Relaxed structures: Ia-3 Sc2O3(110) on Fm-3m SrTe(100)

2 cells of Sc2O3(110) on 6 of SrTe(100), with [001] along [011]; the film is strained by +1.8% and −4.0% in the plane and +1.2% along its normal. The learned potential PET-MAD placed the film on the substrate, for up to three pairs of terminations. DFT then relaxed up to 6 Å on each side of the interface, with the rest of the substrate held and the rest of the film rigid, and the same atoms of each slab alone.

The strained slab of Ia-3 Sc2O3(110) alone (144 O and 96 Sc atoms), relaxed in r2SCAN+rVV10:
240
Lattice="9.446 0 0 0 14.169 0 0 0 33.6" pbc="T T F"
O 3.77 4.781 6.937
O 8.493 11.865 6.937
O 3.894 1.464 7.006
O 8.617 8.548 7.006
O 7.837 1.229 7.19
O 6.628 5.055 7.208
Sc 7.271 7.049 7.174
O 3.114 8.313 7.189
O 1.905 12.139 7.208
Sc 2.549 14.134 7.174
Sc 2.582 3.184 7.327
Sc 7.305 10.269 7.327
Sc 7.375 3.148 7.397
Sc 2.652 10.233 7.397
O 1.303 1.431 7.508
O 1.228 4.765 7.499
Sc 2.61 6.363 7.517
O 6.026 8.515 7.508
O 5.951 11.85 7.499
Sc 7.333 13.447 7.517
Sc 4.995 4.701 8.566
Sc 0.272 11.786 8.566
Sc 9.292 1.337 8.904
Sc 4.62 1.378 8.934
O 6.077 2.877 8.86
O 8.694 3.353 8.851
O 8.162 6.653 8.877
Sc 4.57 8.422 8.905
Sc 9.343 8.462 8.934
O 1.354 9.962 8.86
O 3.971 10.437 8.851
O 3.438 13.738 8.877
O 3.463 3.208 9.112
O 3.955 6.435 9.071
O 1.327 6.986 9.105
O 8.186 10.292 9.111
O 8.678 13.52 9.071
O 6.051 14.071 9.105
Sc 0.25 5.178 9.205
Sc 4.973 12.262 9.205
O 1.319 1.27 10.395
O 6.042 8.355 10.395
Sc 7.297 3.411 10.519
O 5.925 5.061 10.474
Sc 2.574 10.495 10.52
O 1.202 12.145 10.474
O 1.722 4.769 10.662
Sc 2.567 6.687 10.737
O 6.445 11.853 10.662
Sc 7.29 13.771 10.737
O 8.137 1.505 10.785
Sc 7.291 6.691 10.75
O 3.414 8.59 10.785
Sc 2.568 13.776 10.75
O 3.943 1.248 10.957
Sc 2.567 2.889 10.962
O 8.529 5.001 11.038
O 8.666 8.333 10.957
Sc 7.29 9.974 10.962
O 3.806 12.086 11.038
Sc 0.203 1.118 12.222
Sc 4.926 8.203 12.222
O 6.422 3.083 12.335
O 1.182 6.917 12.339
O 1.699 10.168 12.335
O 5.905 14.002 12.339
O 3.797 6.372 12.383
O 8.52 13.457 12.383
Sc 0.55 4.915 12.473
Sc 5.267 4.915 12.474
Sc 0.544 11.999 12.474
Sc 5.273 11.999 12.473
O 1.182 2.91 12.607
O 3.803 3.453 12.566
O 6.427 6.752 12.61
O 5.905 9.995 12.607
O 8.526 10.537 12.566
O 1.704 13.836 12.61
Sc 4.925 1.626 12.722
Sc 0.202 8.71 12.722
O 8.521 4.82 13.919
O 3.798 11.905 13.919
O 8.664 1.503 14.001
Sc 2.561 6.932 13.993
O 3.941 8.588 14.001
Sc 7.284 14.016 13.993
O 3.42 1.233 14.165
Sc 2.562 3.143 14.235
Sc 7.286 3.143 14.234
O 8.143 8.317 14.165
Sc 2.563 10.228 14.234
Sc 7.285 10.228 14.235
O 1.706 5.055 14.305
O 6.429 12.139 14.305
O 6.052 1.466 14.549
O 5.909 4.784 14.467
Sc 7.29 6.439 14.475
O 1.329 8.55 14.549
O 1.186 11.868 14.467
Sc 2.567 13.524 14.475
Sc 0.201 4.662 15.745
Sc 4.924 11.747 15.745
O 1.323 2.833 15.905
O 3.945 3.377 15.86
O 3.423 6.619 15.858
O 6.046 9.917 15.905
O 8.668 10.462 15.86
O 8.146 13.703 15.858
Sc 4.578 1.374 15.995
Sc 9.307 1.372 15.995
Sc 4.585 8.456 15.995
Sc 9.301 8.459 15.995
O 8.15 3.202 16.134
O 8.667 6.455 16.129
O 6.053 6.998 16.085
O 3.427 10.287 16.134
O 3.944 13.539 16.129
O 1.331 14.083 16.085
Sc 4.924 5.169 16.244
Sc 0.201 12.253 16.244
O 6.05 1.282 17.441
O 1.327 8.366 17.441
Sc 2.565 3.388 17.515
O 1.193 5.043 17.522
Sc 7.288 10.473 17.515
O 5.916 12.127 17.522
O 6.43 4.78 17.687
O 1.707 11.865 17.687
O 3.419 1.508 17.828
Sc 2.565 6.685 17.757
Sc 7.287 6.686 17.757
O 8.142 8.593 17.828
Sc 2.564 13.771 17.757
Sc 7.288 13.77 17.757
O 8.657 1.245 17.991
Sc 7.284 2.898 17.998
O 3.934 8.329 17.991
Sc 2.561 9.982 17.998
O 3.801 5.004 18.072
O 8.524 12.089 18.072
Sc 4.926 1.118 19.267
Sc 0.203 8.203 19.267
O 1.699 3.083 19.38
O 8.52 6.372 19.428
O 5.905 6.917 19.384
O 6.422 10.168 19.38
O 3.797 13.457 19.428
O 1.182 14.002 19.384
Sc 0.544 4.915 19.519
Sc 5.273 4.915 19.518
Sc 0.55 11.999 19.518
Sc 5.267 11.999 19.519
O 8.526 3.453 19.611
O 3.803 10.537 19.611
O 5.905 2.91 19.652
O 1.704 6.752 19.655
O 1.182 9.995 19.652
O 6.427 13.836 19.655
Sc 0.202 1.626 19.767
Sc 4.925 8.71 19.767
O 3.941 1.503 21.046
O 3.798 4.82 20.964
Sc 7.284 6.932 21.038
O 8.664 8.588 21.046
O 8.521 11.905 20.964
Sc 2.561 14.016 21.038
O 8.143 1.233 21.21
O 3.42 8.317 21.21
Sc 2.563 3.143 21.279
Sc 7.285 3.143 21.28
O 6.429 5.055 21.35
Sc 2.562 10.228 21.28
Sc 7.286 10.228 21.279
O 1.706 12.139 21.35
O 1.186 4.784 21.512
Sc 2.567 6.439 21.52
O 5.909 11.868 21.512
Sc 7.29 13.524 21.52
O 1.329 1.466 21.594
O 6.052 8.55 21.594
Sc 4.911 4.662 22.771
Sc 0.188 11.746 22.771
O 6.053 2.826 22.942
O 8.682 3.381 22.89
O 8.163 6.609 22.886
O 1.33 9.91 22.942
O 3.959 10.466 22.89
O 3.44 13.694 22.886
Sc 4.592 1.377 22.994
Sc 9.295 1.353 23.014
Sc 4.572 8.438 23.014
Sc 9.315 8.461 22.994
O 1.326 7.001 23.107
O 6.049 14.086 23.107
O 3.408 3.211 23.183
Sc 0.2 5.192 23.232
O 3.941 6.449 23.152
O 8.13 10.295 23.183
Sc 4.923 12.276 23.232
O 8.664 13.534 23.152
O 1.347 1.233 24.475
Sc 7.325 3.375 24.542
O 5.965 5.052 24.498
O 6.07 8.318 24.475
Sc 2.602 10.46 24.542
O 1.242 12.137 24.498
O 1.719 4.791 24.72
O 6.442 11.876 24.72
O 8.143 1.509 24.823
Sc 7.33 6.686 24.833
O 3.42 8.593 24.823
Sc 2.607 13.771 24.833
Sc 2.57 6.726 24.856
Sc 7.293 13.811 24.856
O 3.977 1.251 24.973
O 8.7 8.336 24.973
Sc 2.561 2.901 25.1
O 8.549 5 25.122
Sc 7.284 9.985 25.1
O 3.825 12.085 25.122
Sc 0.286 1.038 26.201
Sc 5.009 8.123 26.201
O 3.885 6.373 26.298
O 8.608 13.457 26.298
O 6.462 3.122 26.386
Sc 0.605 4.907 26.366
Sc 5.268 4.945 26.378
O 1.739 10.206 26.386
Sc 0.545 12.03 26.378
Sc 5.328 11.992 26.366
Sc 5.096 1.742 26.541
O 1.091 6.89 26.477
Sc 0.373 8.826 26.541
O 5.814 13.974 26.477
O 0.94 2.937 26.591
O 3.863 3.385 26.564
O 5.663 10.021 26.591
O 8.586 10.47 26.564
O 6.45 6.693 26.651
O 1.727 13.777 26.651
